Relaxed surfaces of SnZrB2O6 (R-3)

Miller indices refer to the conventional cell with roughly a = 5.0 Å, c = 16.4 Å. A slab's termination, or an adsorbate's site, needn't be the most stable one. Unless it was free, the lattice is the bulk crystal's, which may come from another functional.

A (0001) slab (12 B, 36 O, 6 Sn and 6 Zr atoms), relaxed in r2SCAN:
60
Lattice="5.0431 0 0 0 8.735 0 0 0 31.5485" pbc="T T F"
Sn 0.002 8.687 7.823
O 4.242 1.62 8.93
O 1.366 2.543 8.923
O 1.919 8.584 8.88
B 0.031 2.771 8.972
O 1.618 6.254 9.002
O 3.86 7.19 8.96
B 2.463 7.302 8.957
O 4.537 4.003 9.105
Zr 5.034 5.67 10.106
Zr 2.502 1.545 10.237
O 3.686 0.154 11.379
O 0.907 0.95 11.371
O 2.943 3.113 11.449
B 2.481 4.407 11.418
O 3.351 5.478 11.399
O 0.482 7.361 11.433
B 0.004 8.65 11.392
O 1.135 4.647 11.458
Sn 2.462 7.261 12.724
Sn 0.007 2.931 13.21
O 1.623 0.428 14.546
O 3.863 1.289 14.547
O 1.996 2.764 14.523
O 4.189 4.706 14.502
O 1.363 5.526 14.52
B 0.02 5.8 14.539
B 2.496 1.468 14.555
O 4.595 7.074 14.592
Zr 0 0 15.774
Zr 2.522 4.367 15.774
O 0.449 1.661 16.956
B 5.023 2.935 17.009
O 3.68 3.209 17.029
O 0.854 4.029 17.046
O 3.047 5.971 17.026
B 2.547 7.267 16.993
O 1.18 7.446 17.002
O 3.42 8.307 17.002
Sn 5.036 5.804 18.338
Sn 2.581 1.474 18.825
O 4.561 1.374 20.115
O 1.692 3.257 20.15
O 3.908 4.088 20.091
B 2.562 4.328 20.131
O 2.1 5.622 20.1
B 5.039 0.085 20.157
O 4.136 7.785 20.177
O 1.357 8.581 20.169
Zr 2.541 7.19 21.312
Zr 0.009 3.065 21.442
O 0.506 4.732 22.444
O 3.425 2.481 22.547
B 2.58 1.433 22.592
O 1.183 1.545 22.589
B 5.012 5.964 22.576
O 3.677 6.192 22.626
O 0.802 7.115 22.619
O 3.125 0.151 22.669
Sn 5.041 0.048 23.726

A (01-12) slab (6 B, 18 O, 3 Sn and 3 Zr atoms), relaxed in r2SCAN:
30
Lattice="5.0431 0 0 0 6.2375 0 0 0 28.7358" pbc="T T F"
O 1.064 5.447 9.165
O 3.886 0.232 9.415
B 4.78 5.425 9.403
O 4.154 4.248 9.865
Sn 0.048 2.454 10.557
Zr 2.5 5.471 10.571
O 1.958 3.564 11.367
O 1.062 0.108 11.799
O 3.763 5.971 12.242
O 3.928 2.853 12.545
B 2.542 2.965 12.472
B 0.046 5.825 12.547
O 1.733 2.48 13.456
O 0.396 5.128 13.695
Sn 2.522 0.121 14.368
Zr 0 3.24 14.368
O 4.648 1.352 15.041
O 3.31 4 15.279
B 4.997 0.655 16.189
O 1.115 3.627 16.191
B 2.502 3.515 16.264
O 1.28 0.509 16.494
O 3.981 0.134 16.937
O 3.085 2.915 17.369
Zr 2.543 1.009 18.165
Sn 4.995 4.026 18.179
O 0.889 2.232 18.871
O 1.157 0.011 19.321
B 0.263 1.055 19.333
O 3.979 1.033 19.571
